Tetragonal La2Ni2SnSiP2 from first principles

La2Ni2SnSiP2 was modelled from LaNiSiN (P4/nmm; itself a constructed crystal) by making a 1 + 1 superlattice of Si and Sn (100) planes (on the ordered crystal's own axes), then replacing N by P.

Method
The geometry is from r2SCAN (500 eV cutoff) under symmetry constraints. Values from PBEsol and the machine-learned potential PET-OMat-S follow a separate relaxation.

Computing times, on virtual CPUs of a shared AMD EPYC server
Method | k-points | One run
r2SCAN | 9×9×4 | 77 s on 1 CPU
PBEsol | 9×9×4 | 49 s on 1 CPU
r2SCAN (second run) | 9×9×4 | 41 s on 1 CPU
PET-OMat-S | n/a | under 1 s on 1 CPU
PBEsol+DMFT (w2dynamics) | 8×8×4 | not given
One run is the wall time to compute the 8-atom cell from scratch, at fixed geometry with those k-points, plus any analysis of its bands, orbitals and charges, which differs between methods. DMFT's k-points and times are for primitive cells, which can have fewer atoms, and one run covers its bands and all the iterations of its loop.

The properties listed below are for a state with no moment on Ni. The formation energy's elemental references include orthorhombic P. The density of states is a broadened average over interpolated bands, and can be 20% or more from the value at the Fermi level itself.

Structure
The crystal is tetragonal (P4mm). Its primitive cell in fractional coordinates:
a, b, c = 4.145, 4.145, 9.727 Å; α, β, γ = 90°, 90°, 90°
P 0 0.5 0.6163
P 0.5 0 0.3624
Sn 0 0.5 0.8784
Si 0.5 0 0.13
Ni 0 0 0.0249
Ni 0.5 0.5 0.0249
La 0 0.5 0.2977
La 0.5 0 0.6655

Stability
At 0 K, PBEsol finds no imaginary vibration at the zone centre.

Properties
Property | r2SCAN | PBEsol | PET-OMat-S
Formation energy (eV/atom) | −0.939 | −0.877 | −0.875
Volume per atom (Å³) | 20.89 | 20.09 | 20.75
Bulk modulus (GPa) | 81 | 85 | 79
Density of states at E_F (states/eV per atom) | 0.53 | 0.61 | n/a
Shear modulus (GPa) | 37 | 36 | 39
Debye temperature from elasticity (K) | 298 | 294 | 306
Highest phonon at Γ (cm⁻¹) | n/a | 446 | 440

It has no band gap in r2SCAN. Dynamical mean-field theory (PBEsol+DMFT in w2dynamics; U = 8.9 eV and J = 0.93 eV on Ni d; a static U of 2 eV on P p; no 4f states) describes the paramagnet at 600 K. Such results depend on U and J, and some true Mott insulators stay metals. The paramagnet is a Fermi liquid. It has a mass enhancement of 1.2 and no large unscreened d moment.